Relaxed structures from a DFT study of WCl5 adsorbed on a free sheet of graphene

They can include metastable forms and reference structures, such as a clean host or a free molecule. Learned potentials proposed many of the starting structures, and made any amorphous part.

A slab (C50Cl5W, net moment 1.2 μB), relaxed in r2SCAN+rVV10 with the first atom held:
56
Lattice="12.2736 0 0 -6.1368 10.6293 0 0 0 21" pbc="T T F"
C 0 0 5.001
C 2.454 0.001 5.031
C 4.909 0.001 5.042
C 7.364 0.001 5.025
C 9.819 0.001 4.989
C 0.001 1.417 5.003
C 2.454 1.418 5.022
C 4.909 1.418 5.041
C 7.364 1.418 5.03
C 9.818 1.417 5.001
C -1.228 2.127 5.003
C 1.228 2.127 5.004
C 3.682 2.126 5.032
C 6.137 2.126 5.04
C 8.591 2.126 5.021
C -1.228 3.544 5.003
C 1.227 3.543 4.993
C 3.682 3.543 5.026
C 6.137 3.543 5.042
C 8.592 3.543 5.03
C -2.455 4.252 5.021
C 0 4.252 4.992
C 2.454 4.252 5.009
C 4.909 4.252 5.036
C 7.364 4.252 5.041
C -2.455 5.669 5.03
C 0 5.669 5.008
C 2.455 5.669 5.015
C 4.909 5.669 5.031
C 7.364 5.669 5.041
C -3.682 6.378 5.04
C -1.228 6.378 5.025
C 1.227 6.378 5.014
C 3.682 6.378 5.021
C 6.137 6.378 5.035
C -3.682 7.795 5.039
C -1.228 7.795 5.035
C 1.227 7.795 5.021
C 3.682 7.796 5.013
C 6.137 7.796 5.024
C -4.91 8.504 5.03
C -2.455 8.504 5.041
C 0 8.504 5.031
C 2.455 8.504 5.013
C 4.909 8.505 5.007
C -4.91 9.921 5.021
C -2.455 9.921 5.042
C 0 9.921 5.035
C 2.455 9.922 5.007
C 4.91 9.921 4.99
Cl 0.401 3.646 8.203
Cl 4.415 10.586 8.2
Cl 1.313 0.665 8.591
Cl 9.64 2.937 8.585
W -0.661 1.801 9.005
Cl -0.666 1.802 11.201

A slab (C50Cl5W, net moment 1.2 μB), relaxed in r2SCAN+rVV10 with the first atom held:
56
Lattice="12.2736 0 0 -6.1368 10.6293 0 0 0 21" pbc="T T F"
C 0 0 5.001
C 2.454 0 5.011
C 4.909 -0.001 5.009
C 7.364 -0.001 5
C 9.819 0 4.992
C 0 1.417 4.988
C 2.454 1.417 5.006
C 4.909 1.417 5.011
C 7.365 1.417 4.995
C 9.819 1.417 4.977
C -1.227 2.125 4.978
C 1.227 2.125 4.992
C 3.682 2.125 5.01
C 6.137 2.125 5.005
C 8.592 2.125 4.98
C -1.227 3.542 4.978
C 1.227 3.542 4.988
C 3.682 3.542 5.009
C 6.137 3.542 5.008
C 8.592 3.542 4.986
C -2.455 4.251 4.983
C 0 4.251 4.979
C 2.454 4.251 5.001
C 4.909 4.251 5.013
C 7.364 4.251 5.001
C -2.455 5.668 4.986
C 0 5.668 4.978
C 2.454 5.668 5.002
C 4.909 5.668 5.014
C 7.364 5.668 5.008
C -3.682 6.377 5.002
C -1.227 6.377 4.981
C 1.227 6.376 4.992
C 3.682 6.377 5.011
C 6.137 6.377 5.015
C -3.682 7.794 5.008
C -1.227 7.794 4.995
C 1.227 7.794 5
C 3.682 7.794 5.009
C 6.137 7.794 5.015
C -4.909 8.503 5.013
C -2.455 8.502 5.006
C 0 8.502 5
C 2.455 8.503 5.004
C 4.909 8.503 5.011
C -4.91 9.92 5.01
C -2.455 9.92 5.011
C 0 9.92 5.005
C 2.455 9.92 4.999
C 4.91 9.92 5.002
Cl 9.411 2.204 8.252
Cl -0.918 5.6 8.252
Cl 0.307 2.643 8.365
W -1.549 3.707 9.294
Cl 8.816 4.8 10.02
Cl -0.854 3.312 11.364

A slab (C50Cl5W, net moment 1.2 μB), relaxed in r2SCAN+rVV10 with the first atom held:
56
Lattice="12.2736 0 0 -6.1368 10.6293 0 0 0 21" pbc="T T F"
C 0 0 5.001
C -1.227 6.378 4.948
C 2.455 0 4.997
C 4.91 -0.001 4.992
C 7.364 -0.001 4.993
C 9.819 0 4.999
C 0 1.417 4.993
C 2.455 1.417 4.994
C 4.909 1.417 4.997
C 7.364 1.417 4.997
C 9.819 1.417 4.996
C -1.227 2.126 4.988
C 1.227 2.126 4.986
C 3.682 2.126 4.994
C 6.137 2.126 4.997
C 8.592 2.126 4.994
C -1.227 3.543 4.97
C 1.227 3.543 4.969
C 3.682 3.543 4.989
C 6.137 3.543 4.995
C 8.592 3.543 4.984
C -2.455 4.252 4.967
C 0 4.252 4.957
C 2.454 4.252 4.975
C 4.909 4.252 4.993
C 7.364 4.252 4.988
C -2.454 5.669 4.952
C 0 5.669 4.95
C 2.454 5.669 4.973
C 4.909 5.669 4.992
C 7.365 5.669 4.983
C -3.682 6.377 4.968
C 1.227 6.378 4.959
C 3.681 6.377 4.987
C 6.137 6.377 4.992
C -3.681 7.794 4.979
C -1.227 7.795 4.961
C 1.227 7.795 4.965
C 3.682 7.795 4.99
C 6.137 7.795 4.996
C -4.909 8.503 4.994
C -2.454 8.503 4.977
C 0 8.503 4.966
C 2.454 8.503 4.983
C 4.909 8.503 4.998
C -4.909 9.92 4.999
C -2.454 9.92 4.99
C 0 9.92 4.984
C 2.455 9.92 4.993
C 4.909 9.92 5.001
Cl 1.089 4.562 8.237
Cl -2.457 6.235 8.242
Cl 0.394 7.686 8.339
W -0.515 5.754 9.277
Cl -1.453 3.766 10.005
Cl -0.185 6.489 11.345
